Relaxed structures from a DFT study of a C dangling bond (backed by three Si) near the interface of SiO2 on the polar faces of 4H-SiC

They can include metastable forms and reference structures, such as a clean host or a free molecule. Learned potentials proposed many of the starting structures, and made any amorphous part.

A reaction's end (C91FH9O63Si120), relaxed in r2SCAN:
284
Lattice="11.0972 0 0 -0.4268 11.089 0 -0.8096 0.6209 25.9901" pbc="T T T"
C 4.063 4.622 0.514
C 3.169 7.628 0.636
C 8.315 9.041 0.626
C 7.99 1.058 0.71
C 4.938 1.64 0.666
C 0.992 5.302 0.735
C 6.135 6.859 0.716
C 10.885 0.158 0.803
C 1.901 2.393 0.783
C 10.019 3.096 0.812
C 7.041 3.902 0.779
C 9.196 6.079 0.807
C 0.204 8.311 0.801
C 5.322 9.82 0.761
C 2.332 10.568 0.771
Si 2.773 5.854 1.179
Si 7.069 10.321 1.212
Si 6.612 2.179 1.339
Si 3.636 2.899 1.255
Si 5.737 5.132 1.303
Si 7.844 7.358 1.298
Si 4.88 8.095 1.332
Si 1.483 0.676 1.409
Si 0.621 3.586 1.406
Si 8.737 4.327 1.402
Si -0.198 6.606 1.42
Si 1.91 8.831 1.356
Si 9.994 9.528 1.355
Si 4.053 11.043 1.363
Si 9.648 1.388 1.505
C 2.761 5.849 3.131
C 6.61 2.159 3.229
C 3.632 2.904 3.178
C 5.735 5.116 3.201
C 7.89 7.329 3.198
C 4.885 8.083 3.216
C 1.916 8.814 3.24
C 10.012 9.534 3.247
C 7.052 10.32 3.159
C 4.05 11.04 3.243
C 1.488 0.679 3.281
C 9.612 1.405 3.337
C 0.631 3.62 3.276
C 8.743 4.375 3.265
C -0.213 6.581 3.272
Si 6.189 0.432 3.849
Si 5.323 3.392 3.847
Si 2.355 4.133 3.833
Si 7.444 5.612 3.847
Si 4.459 6.351 3.825
Si 6.605 8.584 3.816
Si 3.203 1.184 3.869
Si 0.222 1.904 3.93
Si 8.307 2.644 3.892
Si 10.455 4.856 3.893
Si 1.507 7.081 3.85
Si 9.589 7.819 3.872
Si 3.618 9.316 3.87
Si 0.628 10.036 3.883
Si 8.736 10.76 3.887
C 6.182 0.424 5.747
C 5.323 3.388 5.747
C 2.352 4.133 5.742
C 7.449 5.609 5.741
C 4.46 6.352 5.729
C 1.498 7.08 5.746
C 6.6 8.574 5.723
C 3.196 1.18 5.768
C 0.209 1.907 5.801
C 8.304 2.644 5.771
C 10.45 4.861 5.77
C 9.591 7.816 5.759
C 3.615 9.312 5.763
C 0.628 10.037 5.777
C 8.732 10.764 5.772
Si 1.49 0.676 6.408
Si 9.585 1.404 6.387
Si 6.594 2.144 6.379
Si 3.623 2.9 6.393
Si 0.647 3.639 6.386
Si 8.733 4.373 6.373
Si 5.737 5.12 6.362
Si 2.769 5.853 6.386
Si -0.212 6.589 6.372
Si 7.872 7.338 6.359
Si 4.894 8.076 6.369
Si 1.914 8.806 6.391
Si 10.016 9.54 6.396
Si 7.024 10.286 6.391
Si 4.048 11.034 6.393
C 5.731 5.121 8.246
C -0.21 6.593 8.248
C 7.867 7.343 8.237
C 1.484 0.679 8.296
C 9.58 1.401 8.26
C 6.586 2.135 8.263
C 3.619 2.896 8.291
C 0.648 3.639 8.264
C 8.734 4.368 8.251
C 2.763 5.852 8.283
C 4.893 8.073 8.266
C 1.912 8.806 8.282
C 10.015 9.544 8.282
C 7.019 10.288 8.286
C 4.041 11.03 8.29
Si 6.996 3.867 8.843
Si 9.165 6.125 8.832
Si 7.878 0.926 8.919
Si 4.887 1.661 8.945
Si 1.914 2.411 8.93
Si 10.041 3.116 8.855
Si 4.038 4.619 8.923
Si 1.056 5.358 8.915
Si 6.169 6.841 8.893
Si 3.194 7.576 8.92
Si 0.201 8.311 8.905
Si 8.3 9.055 8.906
Si 5.314 9.793 8.926
Si 2.337 10.532 8.92
Si -0.661 11.275 8.912
C 10.05 3.104 10.717
C 6.984 3.857 10.695
C 9.162 6.128 10.682
C 7.878 0.93 10.831
C 1.908 2.419 10.835
C 4.038 4.619 10.832
C 1.051 5.353 10.825
C 6.167 6.839 10.791
C 3.194 7.577 10.827
C 0.193 8.305 10.797
C 8.296 9.053 10.802
C 5.31 9.792 10.831
C 2.328 10.533 10.808
C -0.668 11.283 10.804
C 4.88 1.659 10.875
Si 8.731 4.364 11.113
Si 1.472 0.684 11.415
Si 5.771 5.102 11.401
Si -0.259 6.571 11.407
Si 7.882 7.308 11.399
Si 1.897 8.808 11.427
Si 10.012 9.551 11.405
Si 7.021 10.287 11.449
Si 9.585 1.433 11.46
Si 6.605 2.172 11.461
Si 3.6 2.91 11.508
Si 0.603 3.631 11.462
Si 2.763 5.853 11.464
Si 4.901 8.069 11.472
Si 4.021 11.006 11.487
C 8.735 4.347 12.838
C 1.473 0.685 13.272
C 5.811 5.089 13.283
C -0.289 6.542 13.31
C 7.897 7.279 13.297
C 1.874 8.804 13.301
C 10.012 9.565 13.276
C 7.018 10.286 13.337
C 9.579 1.459 13.439
C 6.616 2.183 13.396
C 0.56 3.634 13.414
C 2.778 5.866 13.371
C 4.914 8.062 13.417
C 4.016 10.987 13.41
C 3.578 2.928 13.473
Si 7.633 5.446 13.814
Si 8.352 2.886 13.896
Si 10.192 4.801 13.864
Si 4.547 6.306 13.937
Si 1.416 7.082 13.908
Si 9.592 7.823 13.864
Si 0.613 10.052 13.892
Si 8.725 10.783 13.945
Si 6.166 0.432 13.973
Si 3.158 1.154 13.972
Si 0.22 1.882 13.996
Si 5.343 3.42 13.976
Si 6.656 8.534 13.976
Si 3.55 9.222 14.045
Si 2.239 4.202 14.053
C 8.717 4.415 15.164
H 1.254 7.159 15.354
O 9.53 7.955 15.496
O 0.659 10.22 15.539
O 6.061 0.421 15.589
O 2.946 1.032 15.603
O 5.503 3.634 15.608
O 4.772 6.17 15.569
O 6.977 8.571 15.61
O 8.728 10.524 15.579
O 0.419 1.672 15.657
O 1.968 4.484 15.669
O 3.312 8.942 15.662
Si 8.475 9.013 16.148
Si 1.516 0.554 16.225
H 8.697 4.455 16.25
Si 5.162 4.918 16.535
H 10.379 1.769 17.076
Si 2.369 5.13 17.111
O 2.414 6.745 17.11
Si 3.046 8.245 17.121
Si 6.195 0.751 17.15
O 7.432 1.771 17.33
O 3.851 4.564 17.416
O 4.855 1.494 17.696
O 6.243 5.291 17.672
O 8.726 8.954 17.719
O 4.501 8.18 17.809
O 1.189 11.512 17.824
O 10.007 1.549 17.941
O 6.021 10.415 17.895
O 2.04 9.104 18.058
O 1.467 4.576 18.337
Si 8.594 2.152 18.388
O 8.687 3.777 18.512
O 8.911 6.472 18.716
Si 5.534 9.069 18.664
Si 1.425 10.326 18.929
Si 8.353 7.98 18.952
Si 4.514 2.219 19.109
O 6.742 8.072 19.061
O 2.944 2.577 19.252
Si 5.839 5.044 19.265
O 5.429 3.493 19.418
Si 8.658 5.064 19.495
O 0.005 10.023 19.632
Si 1.842 3.677 19.651
H 4.795 5.948 19.737
O 8.176 1.459 19.787
O 4.803 9.54 20.014
O 7.185 5.221 20.15
O 4.944 1.143 20.219
O 0.485 2.982 20.207
O 2.447 10.673 20.154
O 9.017 8.565 20.29
O 9.743 4.832 20.665
Si 3.997 10.776 20.654
Si 10.056 9.681 20.816
O 2.419 4.601 20.883
Si 8.628 1.147 21.302
Si -0.557 3.575 21.313
O 9.202 10.953 21.332
O 1.109 6.693 21.74
O 9.507 2.436 21.79
O -0.223 9.002 22.045
O 7.262 0.94 22.163
Si 1.651 5.22 22.173
O 4.386 10.745 22.216
O 0.374 4.229 22.498
Si 0.231 7.628 22.727
Si 5.584 11.465 23.059
O 10.033 6.708 23.15
O 2.508 5.449 23.525
O 5.265 1.472 23.972
O 8.821 4.45 24.062
O 1.117 7.897 24.056
O 6.124 10.411 24.12
O 4.13 3.66 24.222
F 8.827 8.747 24.215
O 5.049 5.958 24.334
O 3.885 8.137 24.26
O 2.355 10.1 24.34
O 2.625 1.57 24.379
O 10.021 2.263 24.446
Si 9.727 5.749 24.384
O 6.639 8.136 24.36
O 8.445 10.988 24.352
O -0.024 11.224 24.37
Si 3.669 5.13 24.616
Si 7.462 9.656 24.693
Si 4.083 2.174 24.78
Si 5.268 7.489 24.838
H 8.514 7.56 24.823
Si 2.416 8.549 24.775
Si 10.096 0.715 24.931
Si 1.487 11.312 24.917
Si 8.845 3.166 25.081
O 7.51 2.183 25.311
O -0.036 5.622 25.289
O 8.587 6.645 25.292
H 1.008 3.017 25.68
H 6.264 4.517 25.674
H -0.597 8.909 25.696
H 4.473 10.438 25.656

A reaction's end (C91FH9O63Si120), relaxed in r2SCAN:
284
Lattice="11.0972 0 0 -0.4268 11.089 0 -0.8096 0.6209 25.9901" pbc="T T T"
C 4.057 4.626 0.507
C 4.929 1.628 0.646
C 3.166 7.619 0.628
C 7.958 1.036 0.734
C 0.971 5.295 0.725
C 6.146 6.853 0.713
C 8.274 9.025 0.698
C 10.849 0.106 0.761
C 1.883 2.375 0.758
C 10.011 3.046 0.781
C 7.029 3.884 0.778
C 9.181 6.061 0.812
C 0.179 8.284 0.802
C 5.301 9.809 0.782
C 2.315 10.554 0.757
Si 3.623 2.89 1.233
Si 2.752 5.847 1.171
Si 6.593 2.168 1.346
Si 5.733 5.122 1.299
Si 7.849 7.317 1.345
Si 4.872 8.079 1.336
Si 1.891 8.813 1.341
Si 7.032 10.314 1.266
Si 1.456 0.655 1.377
Si 0.603 3.573 1.38
Si 8.735 4.312 1.387
Si -0.228 6.58 1.432
Si 9.978 9.494 1.374
Si 4.032 11.036 1.36
Si 9.631 1.359 1.491
C 2.749 5.838 3.126
C 6.592 2.146 3.234
C 3.617 2.892 3.163
C 5.725 5.104 3.199
C 7.874 7.314 3.231
C 4.874 8.068 3.22
C 1.902 8.8 3.231
C 7.032 10.307 3.19
C 4.032 11.031 3.24
C 1.466 0.663 3.258
C 9.6 1.383 3.327
C 0.617 3.604 3.26
C 8.733 4.351 3.261
C -0.223 6.567 3.287
C 9.998 9.516 3.257
Si 5.307 3.38 3.843
Si 2.338 4.12 3.82
Si 4.446 6.336 3.824
Si 6.59 8.566 3.835
Si 6.169 0.423 3.859
Si 3.182 1.173 3.855
Si 0.208 1.891 3.918
Si 8.296 2.628 3.888
Si 10.443 4.839 3.89
Si 7.436 5.59 3.853
Si 1.495 7.067 3.85
Si 9.579 7.799 3.886
Si 3.604 9.302 3.865
Si 0.616 10.021 3.878
Si 8.724 10.746 3.896
C 5.311 3.376 5.745
C 2.341 4.122 5.734
C 7.441 5.592 5.746
C 4.452 6.34 5.73
C 1.492 7.07 5.748
C 6.589 8.562 5.736
C 6.168 0.413 5.754
C 3.182 1.169 5.76
C 0.199 1.894 5.794
C 8.295 2.628 5.77
C 10.441 4.846 5.77
C 9.583 7.804 5.77
C 3.605 9.301 5.761
C 0.62 10.026 5.775
C 8.722 10.752 5.779
Si 1.48 0.666 6.404
Si 9.577 1.393 6.387
Si 6.584 2.134 6.379
Si 3.611 2.889 6.387
Si 0.638 3.626 6.382
Si 8.726 4.358 6.374
Si 5.728 5.108 6.362
Si 2.761 5.841 6.383
Si -0.218 6.575 6.373
Si 7.863 7.324 6.364
Si 4.883 8.064 6.372
Si 1.906 8.795 6.391
Si 10.009 9.529 6.399
Si 7.014 10.275 6.396
Si 4.035 11.023 6.391
C 5.726 5.111 8.248
C 7.861 7.332 8.242
C 1.478 0.67 8.295
C 9.576 1.391 8.261
C 6.58 2.127 8.264
C 3.612 2.885 8.288
C 0.643 3.628 8.262
C 8.73 4.357 8.253
C 2.758 5.841 8.283
C -0.214 6.581 8.251
C 4.885 8.064 8.269
C 1.906 8.797 8.283
C 10.01 9.535 8.285
C 7.013 10.279 8.29
C 4.034 11.021 8.29
Si 6.992 3.858 8.843
Si 9.161 6.114 8.833
Si 7.873 0.918 8.92
Si 4.882 1.652 8.943
Si 1.909 2.401 8.929
Si 10.038 3.107 8.856
Si 4.032 4.609 8.922
Si 1.052 5.347 8.915
Si 6.163 6.831 8.894
Si 3.187 7.566 8.921
Si 0.196 8.301 8.906
Si 8.295 9.046 8.908
Si 5.308 9.784 8.926
Si 2.33 10.523 8.92
Si -0.665 11.266 8.913
C 10.05 3.097 10.719
C 6.984 3.85 10.696
C 9.16 6.121 10.684
C 7.877 0.924 10.832
C 1.906 2.411 10.837
C 4.037 4.611 10.831
C 1.05 5.345 10.827
C 6.165 6.831 10.793
C 3.192 7.569 10.829
C 0.192 8.297 10.798
C 8.294 9.047 10.805
C 5.308 9.786 10.832
C 2.326 10.526 10.81
C -0.669 11.276 10.806
C 4.879 1.652 10.874
Si 8.731 4.356 11.114
Si 1.471 0.677 11.419
Si 5.77 5.094 11.4
Si -0.259 6.563 11.408
Si 7.88 7.301 11.399
Si 1.895 8.801 11.427
Si 10.012 9.544 11.406
Si 7.019 10.281 11.449
Si 9.586 1.428 11.46
Si 6.604 2.166 11.459
Si 3.6 2.903 11.508
Si 0.603 3.624 11.465
Si 2.763 5.846 11.464
Si 4.9 8.062 11.472
Si 4.021 11 11.486
C 8.737 4.342 12.839
C 1.475 0.68 13.277
C 5.814 5.083 13.282
C -0.287 6.537 13.312
C 7.899 7.274 13.299
C 1.876 8.799 13.303
C 10.015 9.561 13.277
C 7.02 10.282 13.339
C 9.583 1.456 13.44
C 6.618 2.179 13.395
C 0.564 3.629 13.422
C 2.782 5.861 13.371
C 4.918 8.058 13.417
C 4.019 10.984 13.41
C 3.582 2.923 13.474
Si 7.634 5.441 13.813
Si 8.354 2.882 13.896
Si 10.194 4.796 13.867
Si 4.553 6.302 13.935
Si 1.419 7.076 13.909
Si 9.595 7.818 13.862
Si 0.616 10.047 13.898
Si 8.729 10.783 13.94
Si 6.168 0.431 13.975
Si 3.162 1.149 13.974
Si 0.224 1.877 14.004
Si 5.346 3.415 13.975
Si 6.661 8.531 13.977
Si 3.555 9.22 14.04
Si 2.246 4.198 14.055
C 8.717 4.409 15.164
H 1.258 7.151 15.356
O 9.538 7.955 15.496
O 0.668 10.214 15.547
O 6.062 0.435 15.593
O 2.956 1.028 15.607
O 5.509 3.628 15.609
O 4.789 6.168 15.566
O 6.989 8.574 15.614
O 8.736 10.532 15.575
O 0.427 1.664 15.667
O 1.995 4.483 15.674
O 3.321 8.95 15.658
Si 8.488 9.022 16.139
Si 1.529 0.549 16.232
H 8.697 4.449 16.25
Si 5.185 4.919 16.534
H 10.399 1.759 17.112
Si 2.398 5.138 17.11
O 2.438 6.756 17.108
Si 3.087 8.247 17.115
Si 6.218 0.76 17.153
O 7.447 1.794 17.325
O 3.88 4.577 17.426
O 4.88 1.478 17.737
O 6.277 5.288 17.664
O 8.762 8.978 17.711
O 4.562 8.167 17.762
O 1.216 11.508 17.835
O 6.072 10.42 17.884
O 10.012 1.537 17.97
O 2.119 9.118 18.082
O 1.497 4.59 18.338
Si 8.601 2.163 18.396
O 8.723 3.788 18.526
Si 5.558 9.076 18.638
O 8.96 6.505 18.721
Si 8.38 8.002 18.929
Si 1.48 10.331 18.945
Si 4.555 2.224 19.144
O 6.773 8.088 19.058
O 2.992 2.611 19.283
Si 5.881 5.047 19.26
O 5.491 3.49 19.424
Si 8.704 5.088 19.493
O 0.052 9.983 19.623
Si 1.883 3.711 19.661
H 4.831 5.943 19.732
O 8.152 1.464 19.787
O 4.77 9.544 19.949
O 7.229 5.25 20.14
O 0.526 3.007 20.203
O 2.468 10.698 20.194
O 4.968 1.157 20.274
O 8.99 8.636 20.299
O 9.806 4.887 20.649
Si 4.035 10.771 20.673
Si -0.995 9.724 20.818
O 2.438 4.66 20.884
Si 8.66 1.188 21.293
Si -0.515 3.617 21.301
H 7.681 8.883 21.324
O 9.277 11.024 21.305
O 9.517 2.499 21.732
O 1.057 6.71 21.753
F 6.986 9.207 21.871
O -0.242 9.025 22.065
O 7.348 0.982 22.232
Si 1.657 5.259 22.181
O 4.503 10.685 22.218
O 0.412 4.233 22.501
Si 0.195 7.641 22.759
Si 5.626 11.513 23.064
O 9.967 6.797 23.2
O 2.534 5.521 23.514
O 5.221 1.555 23.844
O 1.137 7.926 24.048
O 8.841 4.456 24.096
O 4.097 3.692 24.22
O 9.768 2.026 24.316
O 5.08 5.977 24.324
O 3.934 8.17 24.274
O 6.683 8.214 24.339
O 2.392 10.113 24.337
O 8.709 10.369 24.332
O 6.154 10.634 24.301
O -0.002 11.227 24.332
O 2.616 1.579 24.367
Si 9.6 5.871 24.471
Si 3.677 5.168 24.613
Si 4.073 2.196 24.75
Si 5.314 7.5 24.838
Si 2.442 8.558 24.77
Si 7.314 9.659 24.827
Si 1.498 11.313 24.905
Si 9.631 11.618 24.887
Si 8.799 3.116 25.043
O 7.447 2.136 25.324
O -0.082 5.658 25.281
O 8.566 6.758 25.356
H 0.993 3.007 25.653
H 6.249 4.494 25.674
H -0.649 8.858 25.696
H 4.46 10.439 25.679

A reaction's end (C91FH9O63Si120), relaxed in r2SCAN:
284
Lattice="11.0972 0 0 -0.4268 11.089 0 -0.8096 0.6209 25.9901" pbc="T T T"
C 4.057 4.644 0.499
C 3.166 7.636 0.612
C 7.957 1.053 0.734
C 4.933 1.64 0.65
C 0.971 5.309 0.723
C 6.158 6.871 0.71
C 8.28 9.043 0.699
C 2.312 10.57 0.748
C 10.85 0.124 0.755
C 1.883 2.391 0.757
C 10.006 3.067 0.786
C 7.028 3.899 0.78
C 9.179 6.071 0.817
C 5.301 9.824 0.783
C 0.182 8.296 0.862
Si 3.624 2.906 1.23
Si 2.752 5.863 1.163
Si 5.734 5.138 1.294
Si 7.855 7.332 1.35
Si 4.875 8.093 1.33
Si 7.03 10.333 1.267
Si 1.456 0.67 1.376
Si 6.593 2.184 1.351
Si 0.601 3.586 1.381
Si 8.73 4.325 1.398
Si 1.922 8.836 1.36
Si 9.964 9.533 1.397
Si 4.031 11.051 1.358
Si 9.63 1.377 1.49
Si -0.235 6.564 1.458
C 2.748 5.851 3.123
C 6.592 2.158 3.238
C 3.618 2.905 3.161
C 5.725 5.118 3.197
C 7.876 7.327 3.235
C 4.875 8.079 3.217
C 1.905 8.812 3.242
C 7.032 10.319 3.191
C 4.031 11.042 3.24
C 1.467 0.675 3.258
C 9.6 1.395 3.328
C 0.616 3.616 3.262
C 8.732 4.362 3.269
C -0.224 6.576 3.303
C 10 9.53 3.27
Si 5.307 3.394 3.844
Si 2.339 4.132 3.82
Si 4.446 6.348 3.824
Si 6.59 8.578 3.836
Si 6.168 0.436 3.861
Si 3.183 1.186 3.856
Si 0.208 1.902 3.92
Si 8.295 2.638 3.893
Si 10.441 4.845 3.9
Si 7.435 5.602 3.857
Si 1.498 7.077 3.856
Si 9.578 7.811 3.895
Si 3.609 9.315 3.871
Si 0.619 10.037 3.886
Si 8.721 10.762 3.903
C 5.311 3.386 5.746
C 2.341 4.131 5.735
C 7.44 5.602 5.749
C 4.452 6.349 5.73
C 6.588 8.571 5.738
C 6.168 0.423 5.755
C 3.182 1.179 5.761
C 0.199 1.902 5.796
C 8.295 2.637 5.774
C 10.441 4.854 5.777
C 1.492 7.079 5.751
C 9.583 7.813 5.776
C 3.607 9.31 5.764
C 0.621 10.036 5.779
C 8.722 10.762 5.783
Si 1.48 0.675 6.408
Si 9.577 1.402 6.392
Si 6.583 2.143 6.382
Si 3.611 2.899 6.389
Si 0.639 3.633 6.386
Si 8.725 4.366 6.379
Si 5.728 5.117 6.365
Si 2.761 5.849 6.386
Si -0.218 6.584 6.378
Si 7.862 7.333 6.369
Si 4.884 8.072 6.376
Si 1.907 8.804 6.395
Si 10.009 9.538 6.405
Si 7.013 10.284 6.4
Si 4.035 11.033 6.395
C 5.725 5.117 8.249
C 7.861 7.338 8.245
C 1.478 0.677 8.297
C 9.576 1.398 8.264
C 6.58 2.133 8.265
C 3.612 2.892 8.29
C 0.643 3.634 8.265
C 8.729 4.364 8.256
C 2.758 5.848 8.285
C -0.214 6.588 8.254
C 4.886 8.07 8.271
C 1.906 8.803 8.285
C 10.01 9.542 8.288
C 7.013 10.286 8.292
C 4.033 11.027 8.292
Si 6.991 3.864 8.847
Si 9.161 6.12 8.837
Si 7.873 0.924 8.924
Si 4.881 1.658 8.946
Si 1.909 2.407 8.932
Si 10.038 3.113 8.86
Si 4.032 4.614 8.925
Si 1.052 5.352 8.919
Si 6.163 6.837 8.897
Si 3.187 7.572 8.924
Si 0.196 8.307 8.91
Si 8.295 9.052 8.912
Si 5.307 9.79 8.929
Si 2.33 10.529 8.923
Si -0.665 11.273 8.917
C 10.049 3.1 10.721
C 6.983 3.853 10.698
C 9.16 6.124 10.686
C 7.877 0.927 10.835
C 1.906 2.414 10.838
C 4.037 4.614 10.833
C 1.05 5.348 10.829
C 6.165 6.834 10.795
C 3.191 7.573 10.83
C 0.192 8.3 10.801
C 8.295 9.05 10.806
C 5.308 9.789 10.834
C 2.325 10.529 10.811
C -0.669 11.279 10.809
C 4.879 1.655 10.875
Si 8.73 4.359 11.117
Si 1.471 0.68 11.421
Si 5.77 5.097 11.403
Si -0.259 6.566 11.41
Si 7.88 7.304 11.402
Si 1.895 8.804 11.431
Si 10.012 9.548 11.41
Si 9.585 1.43 11.465
Si 6.604 2.168 11.463
Si 3.6 2.906 11.51
Si 0.602 3.627 11.468
Si 2.763 5.849 11.466
Si 4.9 8.065 11.475
Si 7.019 10.284 11.452
Si 4.02 11.002 11.488
C 8.737 4.342 12.842
C 1.475 0.681 13.278
C 5.813 5.083 13.284
C -0.286 6.537 13.312
C 7.899 7.274 13.299
C 1.877 8.8 13.305
C 10.015 9.562 13.28
C 7.02 10.282 13.34
C 9.582 1.455 13.445
C 6.618 2.179 13.397
C 0.563 3.629 13.421
C 2.781 5.862 13.372
C 4.918 8.057 13.418
C 4.017 10.983 13.409
C 3.581 2.924 13.473
Si 7.634 5.441 13.816
Si 8.354 2.882 13.9
Si 10.193 4.796 13.869
Si 4.552 6.301 13.938
Si 1.419 7.077 13.912
Si 9.595 7.818 13.863
Si 0.617 10.048 13.9
Si 8.727 10.78 13.947
Si 6.167 0.428 13.974
Si 3.162 1.15 13.974
Si 0.224 1.877 14.007
Si 5.346 3.415 13.977
Si 6.66 8.529 13.979
Si 3.555 9.219 14.045
Si 2.245 4.198 14.054
C 8.717 4.411 15.167
H 1.258 7.152 15.358
O 9.538 7.949 15.495
O 0.67 10.216 15.546
O 6.053 0.419 15.589
O 2.958 1.03 15.605
O 5.507 3.625 15.61
O 4.786 6.164 15.569
O 6.987 8.565 15.613
O 8.732 10.521 15.581
O 0.43 1.665 15.668
O 1.99 4.481 15.671
O 3.327 8.94 15.662
Si 8.485 9.009 16.149
Si 1.532 0.549 16.234
H 8.697 4.451 16.253
Si 5.181 4.914 16.537
H 10.397 1.74 17.107
Si 2.392 5.129 17.111
O 2.434 6.746 17.11
Si 3.084 8.238 17.121
Si 6.219 0.731 17.15
O 7.445 1.768 17.314
O 3.874 4.568 17.423
O 4.881 1.438 17.745
O 6.271 5.281 17.666
O 8.756 8.947 17.715
O 4.552 8.156 17.783
O 1.223 11.506 17.833
O 6.083 10.39 17.87
O 10.008 1.503 17.961
O 2.106 9.109 18.074
O 1.489 4.566 18.329
Si 8.598 2.128 18.39
O 8.713 3.749 18.521
Si 5.579 9.051 18.639
O 8.94 6.451 18.691
Si 8.397 7.962 18.942
Si 1.477 10.325 18.942
Si 4.55 2.202 19.14
O 6.784 8.059 19.059
O 2.984 2.575 19.258
Si 5.877 5.029 19.262
O 5.478 3.474 19.408
Si 8.696 5.051 19.488
Si 1.874 3.672 19.643
O 0.06 10.009 19.636
H 4.829 5.925 19.74
O 8.145 1.42 19.776
O 4.819 9.542 19.965
O 7.223 5.213 20.144
O 0.517 2.967 20.181
O 2.489 10.676 20.178
O 4.968 1.154 20.29
O 9.091 8.534 20.271
O 9.791 4.835 20.648
Si 4.044 10.76 20.668
Si -0.99 9.665 20.814
O 2.441 4.604 20.87
Si 8.659 1.128 21.276
Si -0.522 3.566 21.289
O 9.237 10.941 21.3
O 9.524 2.431 21.722
O 1.036 6.642 21.707
H 6.481 8.987 21.748
H 7.22 8.95 21.76
O -0.191 9.011 22.065
O 7.341 0.912 22.212
Si 1.649 5.207 22.158
O 4.503 10.656 22.218
O 0.412 4.175 22.488
Si 0.234 7.612 22.733
Si 5.611 11.506 23.064
O 9.994 6.8 23.205
O 2.54 5.457 23.486
O 5.216 1.562 23.823
O 1.279 7.84 23.948
O 8.828 4.48 24.09
O 9.763 2.079 24.326
O 4.171 3.712 24.25
O 5.066 6.024 24.307
O 6.714 8.242 24.322
O 3.984 8.258 24.287
O 2.349 10.127 24.315
O 8.655 10.472 24.298
O 6.118 10.629 24.311
O -0.006 11.326 24.3
O 2.632 1.606 24.372
Si 9.597 5.89 24.471
Si 3.684 5.18 24.6
Si 2.462 8.576 24.743
Si 4.091 2.21 24.754
Si 5.337 7.535 24.834
Si 7.319 9.696 24.833
Si 1.485 11.343 24.888
Si 9.625 11.665 24.871
Si 8.784 3.152 25.045
O 7.435 2.16 25.326
O -0.088 5.663 25.287
O 8.54 6.74 25.363
F -0.638 8.859 25.408
H 0.989 3.022 25.652
H 6.252 4.507 25.676
H 4.46 10.454 25.681
